Relaxed structures: amorphous La50Si43Ta7 oxynitride with 40% N

A learned potential made each cell by melting and quenching, and set its density. DFT then relaxed only the atoms.

A cell of the glass (La16N18O28Si13Ta2), relaxed in r2SCAN:
77
Lattice="10.4506 0 0 0 10.4506 0 0 0 10.4506" pbc="T T T"
Ta 3.672 4.791 0.089
N 4.324 2.957 0.262
O 1.902 9.573 0.296
O 1.691 4.152 0.427
N 5.265 5.951 0.516
Si 8.468 6.129 0.521
N 10.172 6.558 0.516
Si 5.975 7.512 0.647
O 8.004 4.668 0.852
La 10.04 9.543 0.87
O 8.051 0.152 1.272
O 7.579 7.258 1.271
O 2.746 6.249 1.362
La 8.569 2.477 1.532
O 0.323 1.49 1.694
Ta 0.995 5.559 1.674
Si 4.355 2.421 1.962
O 5.346 8.335 1.954
N 2.95 1.394 2.182
N 5.856 1.637 2.32
O 10.19 4.287 2.669
O 4.267 3.867 2.786
La 3.232 9.335 2.883
Si 1.397 1.359 2.956
La 4.847 6.094 3.122
O 9.147 8.771 3.182
O 0.894 6.518 3.277
La 6.838 10.004 3.469
N 1.048 10.205 3.561
La 8.917 6.452 4.095
N 8.805 2.531 4.19
N 1.23 2.588 4.202
Si 10.217 3.494 4.172
N 6.916 5.194 4.324
Si 10.178 9.443 4.261
La 5.975 3.008 4.465
N 3.58 7.541 4.582
N 4.799 9.927 4.619
O 3.805 2.156 5.03
O 9.29 0.025 5.236
N 6.405 7.642 5.247
O 10.218 4.674 5.324
O 10.396 8.242 5.372
Si 4.835 8.415 5.391
O 6.973 1.105 5.513
Si 8.563 1.524 5.546
Si 2.353 2.612 5.567
Si 6.359 5.98 5.725
La 1.807 6.722 5.81
O 4.807 5.408 6.027
N 2.469 4.198 6.302
La 4.448 0.732 6.772
N 1.895 1.603 6.913
N 9.119 2.035 7.061
Si 3.971 4.408 7.108
O 7.163 5.798 7.121
O 4.811 8.685 7.053
O 5.073 3.19 7.302
La 0.47 10.137 7.261
O 2.04 8.523 7.389
La 0.445 3.625 7.607
La 7.193 8.259 7.816
O 0.415 5.974 8.203
O 7.758 0.01 8.365
Si 8.614 1.405 8.591
N 3.752 5.107 8.671
O 9.847 8.434 8.949
La 6.543 4.319 9.038
O 3.979 0.25 9.128
Si 10.014 6.86 9.195
La 3.455 8.395 9.166
O 10.111 1.034 9.305
O 8.388 6.328 9.315
N 7.66 2.378 9.597
N 5.942 8.473 9.739
La 6.106 0.542 10.334
La 2.219 1.437 10.267

A cell of the glass (La16N20O29Si15Ta2), relaxed in r2SCAN:
82
Lattice="10.6483 0 0 0 10.6483 0 0 0 10.6483" pbc="T T T"
La 9.163 5.484 0.264
N 6.724 6.12 0.306
Si 7.033 7.76 0.262
Si 1.664 1.324 0.439
O 5.539 0.453 0.54
Si 9.46 1.745 0.711
O 5.71 3.614 0.695
N 8.63 8.146 0.689
O 0.57 8.527 0.834
O 3.062 1.179 1.407
O 6.141 8.533 1.388
Si 4.306 0.078 1.484
N 0.301 1.223 1.465
O 3.553 9.278 1.517
La 3.11 3.967 1.585
Si 9.922 8.084 1.75
N 8.305 1.953 2.007
O 2.566 6.46 2.109
La 7.659 10.263 2.098
O 10.319 6.571 2.291
La 4.734 7.282 2.643
La 1.489 9.864 2.822
O 1.241 4.271 2.886
O 4.981 0.353 2.988
La 6.482 3.066 2.983
N 9.679 9.119 3.121
O 5.11 5.09 3.427
La 10.307 2.735 3.508
Ta 1.269 6.107 3.632
O 8.312 4.296 3.704
O 2.028 0.91 4.166
N 3.827 3 4.182
O 4.662 8.813 4.439
N 1.258 7.906 4.473
Si 5.233 10.343 4.51
O 8.105 6.88 4.643
O 6.858 10.499 4.562
O 2.92 5.619 4.742
Ta 9.845 7.933 4.746
Si 4.241 4.528 4.755
Si 3.103 1.733 5.041
Si 8.614 5.3 4.952
N 10.33 5.759 4.993
N 4.378 0.642 5.698
N 9.999 2.172 5.671
La 8.449 0.556 6.305
N 4.961 4.764 6.263
La 3.548 7.365 6.326
O 2.167 2.153 6.393
N 7.857 4.92 6.425
N 9.421 8.718 6.387
N 6.622 2.367 6.743
Si 0.471 2.226 6.912
Si 6.443 4.081 6.995
Si 5.381 1.224 7.091
La 7.639 7.129 7.23
O 5.553 8.077 7.172
La 0.325 6.009 7.559
O 0.234 0.798 7.751
N 6.332 10.587 7.817
O 2.654 6.171 7.936
N 0.65 3.576 7.955
La 2.555 0.116 8.061
N 4.333 1.721 8.332
La 3.414 3.9 8.266
Si 5.625 9.174 8.41
O 1.278 8.388 8.497
N 6.138 4.333 8.738
O 9.276 6.812 8.902
O 4.097 9.074 8.969
O 6.744 8.469 9.431
La 10.058 9.351 9.369
La 6.57 1.912 9.662
Si 0.543 3.589 9.667
O 0.736 5.237 9.986
O 1.672 0.012 10.139
La 2.537 7.505 10.177
Si 5.718 4.943 10.276
N 1.93 2.831 10.355
N 9.699 3.152 10.408
O 4.102 5.382 10.389
O 8.734 0.534 10.456

A cell of the glass (La16N19O29Si13Ta3), relaxed in r2SCAN:
80
Lattice="10.5637 0 0 0 10.5637 0 0 0 10.5637" pbc="T T T"
Ta 5.106 8.154 0.326
La 7.863 10.013 0.318
N 3.834 1.903 0.528
O 9.283 1.327 0.661
La 3.917 4.909 0.68
La 0.712 7.328 0.798
N 9.371 5.194 1.044
N 4.398 9.821 1.019
O 3.827 7.172 1.448
La 7.737 3.128 1.461
N 6.723 8.089 1.451
Si 4.694 0.843 1.553
N 1.57 4.822 1.734
O 6.276 1.187 1.756
O 6.12 4.814 1.774
Si 10.454 4.603 2.13
N 1.32 9.279 2.102
La 1.792 1.947 2.471
O 10.131 3.046 2.613
O 4.037 0.879 3.079
Si 7.254 8.404 3.072
La 3.382 8.754 3.169
O 7.768 9.982 3.235
Si 1.875 5.147 3.418
N 8.646 7.48 3.414
O 7.428 3.026 3.786
N 0.078 5.353 3.753
N 2.558 3.651 3.914
La 6.255 5.624 3.944
La 10.144 9.554 3.869
O 5.928 8.111 3.995
N 2.659 6.45 4.152
La 6.214 1.093 4.352
O 0.861 1.118 4.458
Si 9.59 6.574 4.49
La 9.431 3.331 4.945
Si 3.415 3.702 5.339
O 4.902 4.353 5.331
N 0.141 7.642 5.316
N 8.515 5.58 5.43
Ta 1.756 6.538 5.927
O 4.609 10.429 5.936
O 3.703 2.258 6.028
Si 0.724 1.019 6.104
N 10.004 10.507 6.294
N 7.585 1.663 6.496
O 2.597 4.629 6.459
O 6.238 6.567 6.55
O 2.071 0.327 6.741
O 0.418 2.517 6.668
Si 3.636 0.839 6.818
Si 7.681 5.846 6.859
O 7.732 9.461 6.936
Si 8.53 0.315 7.035
N 2.994 7.445 7.033
O 0.487 5.884 7.281
La 5.539 8.784 7.365
O 7.246 4.388 7.528
La 9.93 8.25 7.686
La 4.663 5.223 7.764
O 8.349 6.643 8.083
Ta 7.596 2.596 8.232
N 4.042 0.855 8.447
La 1.197 4.083 8.511
N 8.769 0.761 8.705
Si 2.583 7.449 8.719
O 3.681 3.524 9.047
O 1.291 8.424 9.118
O 9.208 3.201 9.288
O 3.783 8.458 9.277
N 6.165 2.49 9.423
Si 4.471 2.136 9.481
N 2.464 5.965 9.475
O 6.365 8.927 9.51
O 0.842 1.703 9.68
Si 9.796 1.678 9.729
O 5.418 6.301 9.844
La 2.458 10.405 9.988
O 9.336 8.21 10.314
La 7.805 6.402 10.453

A cell of the glass (La16N20O29Si15Ta2), relaxed in r2SCAN:
82
Lattice="10.6483 0 0 0 10.6483 0 0 0 10.6483" pbc="T T T"
O 9.878 1.978 0.374
N 3.681 9.565 0.356
La 1.156 3.444 0.589
La 5.078 1.073 0.779
N 8.619 10.37 0.901
O 6.458 5.58 1.019
O 2.66 7.039 1.176
O 7.284 2.237 1.316
Si 8.707 1.345 1.386
O 1.183 9.04 1.443
Si 2.827 8.709 1.521
La 8.447 4.656 1.637
O 9.17 7.142 1.579
O 3.409 3.629 1.818
Ta 0.349 7.083 1.779
La 7.153 8.326 1.919
O 0.427 5.244 1.975
O 1.63 1.889 2.422
La 4.294 5.682 2.602
O 4.221 1.384 2.939
O 9.154 1.721 2.915
Si 3.041 2.546 2.997
N 3.262 8.687 3.145
O 6.536 10.102 3.426
O 6.239 6.756 3.539
O 5.692 4.24 3.777
N 0.569 7.682 3.763
La 6.964 2.192 4.132
N 8.204 4.796 4.123
Si 2.268 7.863 4.279
O 2.901 6.33 4.435
La 0.321 1.732 4.534
Si 6.648 5.439 4.456
N 2.762 3.14 4.551
O 8.448 8.551 4.58
Si 7.116 9.536 4.848
La 4.019 10.322 4.756
Si 10.161 8.533 4.863
O 10.432 10.145 4.854
O 0.045 4.09 5.032
Si 9.121 4.231 5.436
O 5.844 8.871 5.606
O 7.459 0.191 5.748
O 5.034 1.908 5.677
O 8.664 2.65 5.68
N 2.53 8.616 5.792
Si 3.474 2.488 5.958
La 1.782 5.095 6.05
N 6.249 5.682 6.082
N 2.644 1.036 6.377
N 10.427 8.046 6.499
N 8.975 4.998 6.965
La 4.718 7.441 7.012
O 0.046 1.504 7.146
Si 1.382 8.49 7.086
La 9.297 10.242 7.145
N 3.341 3.609 7.234
Si 7.285 5.161 7.292
Si 1.548 0.924 7.675
La 5.761 1.216 7.858
N 1.925 7.035 7.925
O 6.875 3.714 8.063
N 1.156 9.915 8.092
O 4.786 9.561 8.324
O 7.128 6.263 8.519
La 9.148 2.886 8.568
La 9.562 6.716 8.737
N 7.854 0.739 8.902
Si 3.113 3.07 8.858
N 1.77 1.954 9.106
O 8.969 8.998 9.307
N 4.556 2.45 9.6
N 4.371 7.2 9.568
N 2.746 4.664 9.679
Ta 2.498 6.555 9.703
La 5.512 4.864 9.765
Si 4.795 8.898 9.842
Si 7.861 10.067 10.012
O 9.563 4.619 10.08
O 0.634 7.07 10.403
La 0.41 10.376 10.416
N 6.339 9.379 10.493

A cell of the glass (La16N18O28Si13Ta2), relaxed in r2SCAN:
77
Lattice="10.4506 0 0 0 10.4506 0 0 0 10.4506" pbc="T T T"
O 8.696 3.985 0.073
Si 1.734 8.588 0.341
O 6.217 0.025 0.398
N 3.43 8.218 0.465
N 8.814 0.52 0.802
N 1.561 10.265 0.889
N 2.515 3.383 1.056
N 0.79 7.396 1.11
Ta 0.085 0.938 1.415
La 3.402 5.882 1.465
La 6.885 4.759 1.604
O 5.603 6.812 1.884
O 5.002 1.627 2.237
La 3.813 9.876 2.301
O 8.997 5.405 2.519
Si 1.922 3.285 2.604
N 0.36 2.639 2.688
O 4.781 4.212 2.835
La 7.496 0.242 2.866
O 10.038 0.098 3.09
La 10.124 7.661 3.182
O 8 8.489 3.278
Si 4.583 2.712 3.399
O 1.912 4.747 3.372
N 7.876 2.775 3.456
O 2.924 2.386 3.594
Ta 9.51 3.801 3.646
O 5.515 9.637 3.841
La 6.288 7.259 4.141
N 2.076 7.164 4.338
O 2.652 9.803 4.337
Si 1.551 5.638 4.764
O 10.339 5.596 4.755
La 0.894 1.037 4.862
N 5.323 2.462 4.897
Si 6.942 3.05 4.918
O 7.121 4.704 4.944
Si 1.91 8.584 5.19
O 0.307 8.964 5.264
N 9.956 3.079 5.392
O 4.726 7.679 5.788
La 4.583 10.261 6.038
O 2.241 5.061 6.123
N 7.608 2.207 6.349
O 2.746 1.335 6.507
N 7.289 7.378 6.57
Si 9.324 2.234 6.716
O 2.44 8.841 6.725
La 3.831 3.352 6.793
La 8.499 5.304 6.773
N 10.121 0.791 7.051
Si 5.667 7.534 7.121
La 9.117 8.836 7.23
Si 6.73 2.389 7.849
O 5.296 1.585 7.903
N 6.352 4.036 7.913
O 10.043 6.784 7.892
O 5.421 8.999 7.879
O 9.435 3.336 8.022
La 2.381 6.853 7.98
N 4.919 6.42 8.242
La 1.545 0.505 8.438
O 2.696 2.677 8.975
Si 5.88 5.215 9.04
N 7.718 1.768 9.183
O 1.289 8.659 9.182
O 7.97 9.333 9.252
Si 9.141 2.772 9.575
O 1.378 4.936 9.583
O 7.177 6.099 9.712
Si 1.627 3.382 10.045
Si 7.664 0.262 10.051
N 0.271 2.262 10.098
La 5.784 8.13 10.127
La 9.804 6.161 10.16
La 4.656 2.327 10.373
N 5.068 4.543 10.387

A cell of the glass (La16N19O29Si13Ta3), relaxed in r2SCAN:
80
Lattice="10.5637 0 0 0 10.5637 0 0 0 10.5637" pbc="T T T"
Ta 3.721 0.65 0.048
N 5.67 1.274 0.221
La 7.802 7.875 0.324
Si 5.862 2.917 0.731
N 8.815 5.407 0.72
O 7.929 10.482 0.732
O 7.493 3.174 0.79
O 2.326 1.678 0.871
Si 10.332 6.086 1.05
N 10.129 7.791 1.228
O 5.924 6.11 1.423
O 4.165 9.817 1.393
La 0.076 1.656 2.052
O 2.89 4.673 2.058
O 5.554 2.959 2.347
La 4.387 7.632 2.368
O 0.296 5.318 2.514
La 6.284 0.231 2.637
O 7.147 8.133 2.721
Si 1.88 5.58 2.931
O 2.169 7.185 2.885
La 7.283 4.737 2.978
O 0.514 10.417 3.348
La 9.705 8.616 3.599
O 8.687 2.705 3.7
N 1.262 2.258 3.887
La 3.575 3 3.954
O 8.201 0.145 4.115
O 4.793 0.97 4.267
Si 6.562 7.836 4.297
N 5.356 9.029 4.327
N 5.759 6.292 4.365
O 2.109 5.139 4.479
Si 8.519 1.553 4.854
O 2.784 9.824 4.874
O 8.329 5.262 5.018
Ta 1.253 0.692 5.108
La 10.525 4.122 5.051
Si 4.402 10.186 5.126
N 7.922 8.005 5.273
O 9.966 1.487 5.646
La 2.021 7.468 5.626
O 4.715 4.044 5.654
N 10.442 6.575 5.668
O 0.287 9.359 5.718
Si 5.186 5.595 5.832
O 2.814 1.657 5.917
Si 8.741 6.632 5.892
O 7.496 1.785 6.1
O 4.128 6.604 6.583
N 4.705 10.293 6.826
O 6.291 5.17 7.033
La 7.424 9.791 7.003
O 0.335 3.813 7.319
N 1.18 0.424 7.378
Si 0.386 9.451 7.406
N 8.39 6.735 7.585
Ta 3.124 0.672 7.685
La 5.948 2.829 7.698
O 9.485 9.864 8.02
La 9.809 1.935 8.135
N 1.186 8.092 8.062
La 10.499 5.886 8.233
Si 7.301 5.656 8.263
La 4.665 8.148 8.484
O 7.513 1.237 8.801
N 8.018 4.172 8.792
N 3.642 2.005 8.918
N 6.487 9.385 9.299
N 3.144 9.944 9.316
N 6.312 6.443 9.382
Si 6.946 0.287 10.02
N 5.034 4.055 10.345
O 9.933 2.964 10.388
La 2.547 3.973 10.381
Si 8.604 3.969 10.394
N 1.01 5.825 10.448
Si 5.304 5.728 10.516
O 3.899 6.661 10.454
La 1.631 8.117 10.492
